Relaxed structures: P-421c Pd4Se(001) on I-42d MgGeAs2(001)

5 cells of Pd4Se(001) on 4 of MgGeAs2(001), with [120] along [100]; the film is strained by +1.2% and +1.2% in the plane and −1.3% along its normal. The learned potential PET-MAD placed the film on the substrate, for up to three pairs of terminations. DFT then relaxed up to 6 Å on each side of the interface, with the rest of the substrate held and the rest of the film rigid, and the same atoms of each slab alone.

The interface (64 As, 32 Ge, 32 Mg, 100 Pd and 25 Se atoms), relaxed in r2SCAN+rVV10:
253
Lattice="11.8884 0 0 0 11.8884 0 0 0 50.4" pbc="T T F"
As 3.683 4.065 7.469
As 9.627 4.065 7.469
As 3.683 10.009 7.469
As 9.627 10.009 7.469
Mg 5.734 3.307 8.812
Mg 11.678 3.307 8.812
Mg 5.734 9.251 8.812
Mg 11.678 9.251 8.812
Ge 3.319 5.505 9.178
Ge 9.263 5.505 9.178
Ge 3.319 11.449 9.178
Ge 9.263 11.449 9.178
As 4.549 1.358 10.252
As 10.493 1.358 10.252
As 4.549 7.302 10.252
As 10.493 7.302 10.252
As 1.437 4.604 10.361
As 7.382 4.604 10.361
As 1.437 10.548 10.361
As 7.382 10.548 10.361
Mg 2.975 2.927 11.69
Mg 8.919 2.927 11.69
Mg 2.975 8.871 11.69
Mg 8.919 8.871 11.69
Ge 0.002 0.025 11.764
Ge 5.946 0.025 11.764
Ge 0.002 5.969 11.764
Ge 5.946 5.969 11.764
As 1.339 1.486 13.119
As 7.283 1.486 13.119
As 4.605 4.458 13.119
As 10.549 4.458 13.119
As 1.339 7.43 13.119
As 7.283 7.43 13.119
As 4.605 10.402 13.119
As 10.549 10.402 13.119
Mg 2.972 0 14.502
Mg 8.916 0 14.502
Ge 0 2.972 14.502
Ge 5.944 2.972 14.502
Mg 2.972 5.944 14.502
Mg 8.916 5.944 14.502
Ge 0 8.916 14.502
Ge 5.944 8.916 14.502
As 4.458 1.633 15.886
As 10.402 1.633 15.886
As 1.486 4.311 15.886
As 7.43 4.311 15.886
As 4.458 7.577 15.886
As 10.402 7.577 15.886
As 1.486 10.255 15.886
As 7.43 10.255 15.886
Mg 0 0 17.27
Mg 5.944 0 17.27
Ge 2.972 2.972 17.27
Ge 8.916 2.972 17.27
Mg 0 5.944 17.27
Mg 5.944 5.944 17.27
Ge 2.972 8.916 17.27
Ge 8.916 8.916 17.27
As 1.633 1.486 18.654
As 7.577 1.486 18.654
As 4.311 4.458 18.654
As 10.255 4.458 18.654
As 1.633 7.43 18.654
As 7.577 7.43 18.654
As 4.311 10.402 18.654
As 10.255 10.402 18.654
Ge 2.972 0 20.038
Ge 8.916 0 20.038
Mg 0 2.972 20.038
Mg 5.944 2.972 20.038
Ge 2.972 5.944 20.038
Ge 8.916 5.944 20.038
Mg 0 8.916 20.038
Mg 5.944 8.916 20.038
As 4.458 1.339 21.422
As 10.402 1.339 21.422
As 1.486 4.605 21.422
As 7.43 4.605 21.422
As 4.458 7.283 21.422
As 10.402 7.283 21.422
As 1.486 10.549 21.422
As 7.43 10.549 21.422
Ge 0 0 22.805
Ge 5.944 0 22.805
Mg 2.972 2.972 22.805
Mg 8.916 2.972 22.805
Ge 0 5.944 22.805
Ge 5.944 5.944 22.805
Mg 2.972 8.916 22.805
Mg 8.916 8.916 22.805
As 1.362 1.484 24.128
As 4.534 4.508 24.108
As 7.243 1.565 24.227
As 10.526 4.45 24.219
As 7.351 7.389 24.184
As 1.298 7.471 24.196
As 4.645 10.361 24.166
As 10.48 10.46 24.201
Mg 3.014 0.002 25.48
Ge 0.04 2.942 25.525
Ge 5.849 3.116 25.549
Mg 2.973 5.988 25.547
Ge 6.054 8.94 25.536
Mg 8.889 0.096 25.641
Ge 11.808 8.939 25.561
Mg 8.858 5.879 25.686
As 1.419 10.374 26.845
As 4.425 1.688 26.871
As 1.402 4.401 26.908
As 4.603 7.539 26.875
As 10.578 1.573 27.006
As 10.323 7.602 26.993
As 7.376 10.356 27.035
As 7.024 4.599 27.104
Ge 2.861 8.805 27.944
Ge 2.71 2.81 28.19
Mg 6.261 0.532 28.392
Mg 11.483 5.7 28.418
Ge 9.03 9.144 28.359
Mg 0.144 0.056 28.584
Ge 9.84 3.022 28.814
As 7.427 3.003 28.899
Mg 5.527 6.015 28.895
As 1.92 6.854 28.983
Se 4.167 11.79 29.821
Pd 2.1 1.245 29.886
Se 3.889 4.135 30.003
Pd 10.141 10.563 29.983
Se 8.043 6.095 30.07
Pd 3.677 9.381 30.128
Se 8.19 0.143 30.157
As 6.039 8.87 30.185
Se 0.47 9.429 30.304
Pd 10.8 4.42 30.548
Pd 8.391 8.534 30.65
Pd 3.48 6.652 30.773
As 0.407 2.506 30.909
Pd 0.446 6.935 30.897
Pd 10.04 1.703 30.977
Pd 8.042 3.869 31.179
Pd 4.518 2.044 31.31
Pd 0.174 11.782 31.423
Pd 6.192 6.922 31.624
Pd 1.689 4.437 31.722
Pd 6.598 10.643 31.683
Pd 9.472 6.414 32.062
Pd 2.041 8.992 32.214
Pd 10.859 8.981 32.207
Pd 3.873 11.287 32.206
Pd 4.667 4.653 32.335
Pd 7.742 1.172 32.356
Se 6.385 3.078 32.928
Se 11.473 5.278 32.862
Se 4.125 7.776 32.906
Se 1.88 0.654 33.038
Se 8.862 10.142 32.983
Pd 9.967 3.396 33.599
Pd 10.097 0.321 33.663
Pd 2.932 2.766 33.678
Pd 7.624 5.073 33.698
Pd 7.755 8.082 33.663
Pd 5.255 1.085 33.847
Pd 2.807 5.932 33.841
Pd 0.483 7.338 33.816
Pd 5.429 9.628 33.864
Pd 0.494 10.625 33.896
Pd 0.479 1.632 34.809
Pd 9.987 6.303 34.834
Pd 5.404 6.793 34.778
Pd 7.611 11.208 34.785
Pd 7.761 2.162 34.882
Pd 5.266 4 34.948
Pd 0.629 4.385 34.852
Pd 2.862 8.733 34.879
Pd 10.088 9.157 34.902
Pd 3.015 11.513 34.902
Se 10.073 1.839 35.707
Se 2.939 4.216 35.707
Se 7.695 6.594 35.707
Se 0.562 8.972 35.707
Se 5.317 11.35 35.707
Pd 5.531 1.767 36.576
Pd 2.729 1.912 36.577
Pd 10.287 4.144 36.576
Pd 7.485 4.29 36.577
Pd 3.154 6.522 36.576
Pd 0.352 6.667 36.577
Pd 7.909 8.9 36.576
Pd 5.107 9.045 36.577
Pd 0.776 11.277 36.576
Pd 9.862 11.423 36.577
Pd 8.479 1.817 37.642
Pd 11.664 1.86 37.642
Pd 1.346 4.195 37.642
Pd 4.531 4.238 37.642
Pd 6.102 6.572 37.642
Pd 9.286 6.615 37.642
Pd 2.153 8.993 37.642
Pd 10.857 8.95 37.642
Pd 3.724 11.328 37.642
Pd 6.909 11.371 37.642
Se 1.752 0.652 38.478
Se 6.507 3.029 38.478
Se 11.262 5.407 38.478
Se 4.129 7.785 38.478
Se 8.884 10.162 38.478
Pd 10.097 0.272 39.372
Pd 5.295 1.03 39.374
Pd 2.964 2.649 39.372
Pd 10.05 3.407 39.374
Pd 7.72 5.027 39.372
Pd 2.917 5.785 39.374
Pd 0.587 7.405 39.372
Pd 7.673 8.163 39.374
Pd 5.342 9.782 39.372
Pd 0.54 10.54 39.374
Pd 0.526 1.592 40.383
Pd 7.732 2.093 40.381
Pd 5.281 3.97 40.383
Pd 0.599 4.471 40.381
Pd 10.037 6.348 40.383
Pd 5.354 6.848 40.381
Pd 2.904 8.726 40.383
Pd 10.11 9.226 40.381
Pd 7.659 11.103 40.383
Pd 2.977 11.604 40.381
Se 10.074 1.836 41.38
Se 2.941 4.214 41.38
Se 7.696 6.591 41.38
Se 0.563 8.969 41.38
Se 5.319 11.347 41.38
Pd 5.585 1.763 42.192
Pd 2.675 1.906 42.195
Pd 10.34 4.141 42.192
Pd 7.43 4.284 42.195
Pd 3.207 6.519 42.192
Pd 0.297 6.661 42.195
Pd 7.962 8.896 42.192
Pd 5.052 9.039 42.195
Pd 0.829 11.274 42.192
Pd 9.808 11.417 42.195
Pd 11.857 1.796 43.005
Pd 8.289 1.866 43
Pd 1.156 4.244 43
Pd 4.724 4.174 43.005
Pd 5.912 6.622 43
Pd 9.479 6.551 43.005
Pd 2.346 8.929 43.005
Pd 10.667 8.999 43
Pd 7.101 11.307 43.005
Pd 3.534 11.377 43

The strained slab of P-421c Pd4Se(001) alone (100 Pd and 25 Se atoms), relaxed in r2SCAN+rVV10:
125
Lattice="11.8884 0 0 0 11.8884 0 0 0 25.92" pbc="T T F"
Se 10.023 1.924 6.559
Se 2.895 4.296 6.559
Se 7.653 6.674 6.559
Se 0.515 9.053 6.558
Se 5.265 11.434 6.559
Pd 5.457 1.796 7.509
Pd 2.704 2.046 7.509
Pd 10.215 4.174 7.509
Pd 7.461 4.424 7.509
Pd 3.078 6.548 7.509
Pd 0.326 6.803 7.508
Pd 7.835 8.925 7.509
Pd 5.083 9.183 7.509
Pd 0.702 11.304 7.509
Pd 9.838 11.56 7.508
Pd 8.425 1.907 8.397
Pd 11.626 1.935 8.393
Pd 1.292 4.285 8.393
Pd 4.493 4.314 8.397
Pd 6.048 6.663 8.392
Pd 9.25 6.691 8.396
Pd 10.802 9.041 8.393
Pd 2.116 9.068 8.394
Pd 3.669 11.418 8.397
Pd 6.87 11.446 8.393
Se 1.702 0.732 9.315
Se 6.459 3.11 9.316
Se 11.216 5.487 9.316
Se 4.082 7.864 9.313
Se 8.836 10.243 9.313
Pd 10.065 0.352 10.202
Pd 5.232 1.111 10.202
Pd 2.932 2.73 10.201
Pd 9.987 3.489 10.202
Pd 7.687 5.109 10.201
Pd 2.853 5.867 10.202
Pd 0.554 7.486 10.201
Pd 7.61 8.244 10.201
Pd 5.31 9.862 10.201
Pd 0.476 10.621 10.201
Pd 0.464 1.713 11.232
Pd 7.699 2.128 11.23
Pd 5.219 4.091 11.232
Pd 0.566 4.506 11.231
Pd 9.974 6.468 11.231
Pd 5.322 6.884 11.229
Pd 2.841 8.845 11.23
Pd 10.077 9.262 11.229
Pd 7.597 11.223 11.231
Pd 2.944 11.639 11.23
Se 10.025 1.92 12.102
Se 2.892 4.297 12.102
Se 7.647 6.675 12.102
Se 0.514 9.053 12.102
Se 5.269 11.43 12.102
Pd 5.484 1.847 12.971
Pd 2.682 1.993 12.972
Pd 10.239 4.225 12.971
Pd 7.437 4.37 12.972
Pd 3.106 6.603 12.971
Pd 0.304 6.748 12.972
Pd 7.861 8.98 12.971
Pd 5.059 9.126 12.972
Pd 0.728 11.358 12.971
Pd 9.815 11.503 12.972
Pd 8.432 1.898 14.036
Pd 11.616 1.941 14.037
Pd 1.298 4.275 14.036
Pd 4.483 4.319 14.037
Pd 6.054 6.653 14.036
Pd 9.239 6.696 14.037
Pd 10.809 9.031 14.036
Pd 2.106 9.074 14.037
Pd 3.676 11.408 14.036
Pd 6.861 11.452 14.037
Se 1.704 0.732 14.873
Se 6.459 3.11 14.873
Se 11.214 5.488 14.873
Se 4.082 7.865 14.873
Se 8.837 10.243 14.873
Pd 10.05 0.352 15.767
Pd 5.247 1.11 15.769
Pd 2.917 2.73 15.767
Pd 10.003 3.488 15.769
Pd 7.672 5.108 15.767
Pd 2.869 5.866 15.769
Pd 0.539 7.486 15.767
Pd 7.625 8.243 15.769
Pd 5.294 9.863 15.767
Pd 0.492 10.621 15.769
Pd 0.478 1.673 16.778
Pd 7.684 2.174 16.776
Pd 5.234 4.051 16.778
Pd 0.551 4.551 16.776
Pd 9.989 6.429 16.778
Pd 5.307 6.929 16.776
Pd 2.856 8.806 16.778
Pd 10.062 9.307 16.776
Pd 7.611 11.184 16.778
Pd 2.929 11.684 16.776
Se 10.026 1.917 17.774
Se 2.893 4.295 17.774
Se 7.649 6.672 17.774
Se 0.515 9.05 17.774
Se 5.271 11.428 17.774
Pd 5.537 1.844 18.587
Pd 2.627 1.987 18.59
Pd 10.292 4.222 18.587
Pd 7.382 4.364 18.59
Pd 3.159 6.599 18.587
Pd 0.249 6.742 18.59
Pd 7.915 8.977 18.587
Pd 5.005 9.12 18.59
Pd 0.782 11.355 18.587
Pd 9.76 11.498 18.59
Pd 8.241 1.947 19.395
Pd 11.809 1.877 19.4
Pd 1.108 4.325 19.395
Pd 4.676 4.255 19.4
Pd 9.431 6.632 19.4
Pd 5.864 6.702 19.395
Pd 2.298 9.01 19.4
Pd 10.619 9.08 19.395
Pd 7.054 11.388 19.4
Pd 3.486 11.458 19.395
